Relaxed point defects in InSc4N5 (I4/m)

Each is one defect in a periodic cell, named by the atoms that it adds and removes. Nearby atoms may have rearranged, and its site needn't be the most stable one. Unless it was free, the lattice is the bulk crystal's, which may come from another functional.

One N vacancy (In8N39Sc32), relaxed in r2SCAN:
79
Lattice="-7.17 7.17 0 -7.17 -7.17 0 21.5099 0 9.0496" pbc="T T T"
N -7.925 -4.951 0.017
Sc -5.742 -4.304 0.003
N -3.585 -3.585 0.007
Sc -11.473 -1.428 0.003
N -2.219 -0.755 0.017
N -12.121 0.755 0.017
Sc -2.866 1.428 0.003
N -3.585 3.585 0.007
Sc -8.598 4.304 0.003
N -6.415 4.951 0.017
In 0 0 0.116
N -2.828 -5.794 2.262
Sc -0.727 -5.035 2.262
In -3.585 -3.585 2.262
N -1.358 -2.814 2.262
Sc 0.76 -2.277 2.262
Sc -6.443 -2.135 2.262
N -4.342 -1.375 2.262
N 2.814 -1.358 2.262
Sc -2.277 -0.76 2.262
N -7.17 0 2.262
Sc -5.035 0.727 2.262
Sc 2.277 0.76 2.262
N -2.814 1.358 2.262
Sc -0.76 2.277 2.262
N -5.794 2.828 2.262
N 1.358 2.814 2.262
In -3.585 3.585 2.262
N -1.375 4.342 2.262
Sc -2.135 6.443 2.262
In 0 0 4.409
Sc 4.304 -5.742 4.521
N 3.585 -3.585 4.518
N 0.755 -2.219 4.508
N 7.923 -2.203 4.528
Sc 2.866 -1.428 4.521
N -2.219 -0.755 4.508
N 4.967 -0.753 4.528
In 7.17 0 4.548
N 2.219 0.755 4.508
N 9.373 0.753 4.528
N -0.755 2.219 4.508
N 6.417 2.203 4.528
Sc 1.428 2.866 4.521
N 3.585 3.585 4.518
Sc 5.742 4.304 4.521
Sc 1.434 -4.321 4.551
Sc 5.736 -2.849 4.551
Sc 4.321 1.434 4.551
Sc 2.849 5.736 4.551
N 14.34 0 6.735
Sc 9.316 -6.456 6.77
N 8.546 -4.339 6.786
In 10.755 -3.585 6.787
N 5.794 -2.831 6.788
N 12.964 -2.831 6.786
Sc 7.884 -2.146 6.805
N 10.001 -1.376 6.788
Sc 5.024 -0.714 6.805
Sc 12.194 -0.714 6.77
N 7.17 0 6.839
Sc 9.316 0.714 6.805
N 4.339 1.376 6.788
N 11.509 1.376 6.786
Sc 6.456 2.146 6.805
Sc 13.626 2.146 6.77
N 8.546 2.831 6.788
In 10.755 3.585 6.787
Sc 7.884 5.024 6.77
N 10.001 5.794 6.786
Sc 12.906 -2.849 9.023
N 15.093 -2.203 9.046
Sc 17.189 -1.434 9.023
N 12.137 -0.753 9.046
In 14.34 0 9.026
N 16.543 0.753 9.046
Sc 11.491 1.434 9.023
N 13.587 2.203 9.046
Sc 15.774 2.849 9.023
